Relaxed structures: Pt(001) on HfSiO4(100) (zircon structure)

The metal film is strained to fit the substrate, and the learned potential PET-MAD placed it. DFT then relaxed the substrate's upper half and the film's two nearest planes, with the rest of the film rigid.

The substrate's slab alone (18 Hf, 72 O and 18 Si atoms), relaxed in r2SCAN+rVV10:
108
Lattice="5.9641 6.5666 0 -11.9283 6.5666 0 0 0 27.6487" pbc="T T F"
O -8.445 4.925 5.5
O -2.481 4.925 5.5
O 3.483 4.925 5.5
O -9.448 8.208 5.5
O -3.484 8.208 5.5
O 2.48 8.208 5.5
Si -2.275 1.641 6.557
O -1.126 2.825 6.553
O -4.839 3.742 6.553
O 1.125 3.742 6.553
Si -3.69 4.925 6.557
Si 2.274 4.925 6.557
O -10.803 6.108 6.553
O -4.838 6.108 6.553
O 1.126 6.108 6.553
O -7.09 7.025 6.553
O -1.126 7.025 6.553
O 4.838 7.025 6.553
Si -8.239 8.208 6.557
Si -2.275 8.208 6.557
O -7.09 9.391 6.553
O -1.126 9.391 6.553
O -4.839 10.308 6.553
Si -3.69 11.491 6.557
Hf 0.808 1.642 6.723
Hf -6.773 4.925 6.723
Hf -0.808 4.925 6.723
Hf -5.156 8.208 6.723
Hf 0.808 8.208 6.723
Hf -6.773 11.491 6.723
O -8.669 4.925 7.901
O -2.705 4.925 7.901
O 3.259 4.925 7.901
O -9.224 8.208 7.901
O -3.259 8.208 7.901
O 2.705 8.208 7.901
O 0.346 1.642 8.747
O -6.311 4.925 8.747
O -0.347 4.925 8.747
O -5.618 8.208 8.747
O 0.346 8.208 8.747
O -6.311 11.492 8.747
Si -0.745 1.642 9.956
O -1.82 2.856 9.956
O -4.144 3.711 9.956
O 1.82 3.711 9.956
Hf -8.201 4.925 9.956
Si -5.219 4.925 9.956
Hf -2.236 4.925 9.956
Si 0.746 4.925 9.956
Hf 3.728 4.925 9.956
O -10.108 6.139 9.956
O -4.144 6.139 9.956
O 1.82 6.139 9.956
O -7.784 6.994 9.956
O -1.82 6.994 9.956
O 4.144 6.994 9.956
Hf -9.692 8.208 9.956
Si -6.71 8.208 9.956
Hf -3.728 8.208 9.956
Si -0.745 8.208 9.956
Hf 2.237 8.208 9.956
O -7.784 9.423 9.956
O -1.82 9.423 9.956
O -4.144 10.277 9.956
Si -5.218 11.492 9.956
O 0.347 1.642 11.165
O -6.311 4.925 11.165
O -0.347 4.925 11.165
O -5.618 8.208 11.165
O 0.347 8.208 11.165
O -6.311 11.492 11.165
O -8.67 4.925 12.011
O -2.705 4.925 12.011
O 3.259 4.925 12.011
O -9.223 8.208 12.011
O -3.259 8.208 12.011
O 2.705 8.208 12.011
Hf 0.808 1.642 13.189
Hf -6.773 4.925 13.189
Hf -0.808 4.925 13.189
Hf -5.157 8.208 13.189
Hf 0.808 8.208 13.189
Hf -6.773 11.492 13.189
Si -2.275 1.642 13.354
O -1.126 2.825 13.358
O -4.839 3.742 13.358
O 1.125 3.742 13.358
Si -3.69 4.925 13.354
Si 2.274 4.925 13.354
O -10.803 6.108 13.358
O -4.839 6.108 13.358
O 1.125 6.108 13.358
O -7.091 7.025 13.359
O -1.126 7.025 13.359
O 4.838 7.025 13.359
Si -8.239 8.208 13.354
Si -2.275 8.208 13.354
O -7.091 9.391 13.358
O -1.126 9.391 13.358
O -4.839 10.308 13.358
Si -3.69 11.492 13.354
O -8.446 4.925 14.411
O -2.481 4.925 14.411
O 3.483 4.925 14.411
O -9.448 8.208 14.411
O -3.484 8.208 14.411
O 2.48 8.208 14.411

The strained film alone (60 Pt atoms), relaxed in r2SCAN+rVV10:
60
Lattice="5.9641 6.5666 0 -11.9283 6.5666 0 0 0 27.6487" pbc="T T F"
Pt -1.41 1.793 16.792
Pt -3.398 3.544 16.792
Pt 0.578 3.982 16.792
Pt -5.386 5.295 16.792
Pt -1.41 5.733 16.792
Pt 2.566 6.171 16.792
Pt -11.351 6.608 16.792
Pt -7.375 7.046 16.792
Pt -3.398 7.484 16.792
Pt 0.578 7.922 16.792
Pt -9.363 8.797 16.792
Pt -5.386 9.235 16.792
Pt -1.41 9.673 16.792
Pt -7.375 10.986 16.792
Pt -3.398 11.424 16.792
Pt 0.579 2.013 18.665
Pt -5.385 3.326 18.665
Pt -1.409 3.764 18.665
Pt 2.567 4.201 18.665
Pt -7.373 5.077 18.665
Pt -3.397 5.515 18.665
Pt 0.579 5.953 18.665
Pt 4.555 6.39 18.665
Pt -9.361 6.828 18.665
Pt -5.385 7.266 18.665
Pt -1.409 7.704 18.665
Pt 2.567 8.141 18.665
Pt -7.373 9.017 18.665
Pt -3.397 9.455 18.665
Pt -5.385 11.206 18.665
Pt -1.407 1.795 20.557
Pt -3.395 3.546 20.557
Pt 0.581 3.984 20.557
Pt -5.383 5.298 20.557
Pt -1.407 5.735 20.557
Pt 2.569 6.173 20.557
Pt -11.347 6.611 20.557
Pt -7.371 7.049 20.557
Pt -3.395 7.486 20.557
Pt 0.581 7.924 20.557
Pt -9.359 8.8 20.557
Pt -5.383 9.238 20.557
Pt -1.407 9.675 20.557
Pt -7.371 10.989 20.557
Pt -3.395 11.426 20.557
Pt 0.581 2.014 22.52
Pt -5.383 3.328 22.52
Pt -1.407 3.765 22.52
Pt 2.569 4.203 22.52
Pt -7.371 5.079 22.52
Pt -3.395 5.516 22.52
Pt 0.581 5.954 22.52
Pt 4.557 6.392 22.52
Pt -9.359 6.83 22.52
Pt -5.383 7.268 22.52
Pt -1.407 7.705 22.52
Pt 2.569 8.143 22.52
Pt -7.371 9.019 22.52
Pt -3.395 9.456 22.52
Pt -5.383 11.207 22.52
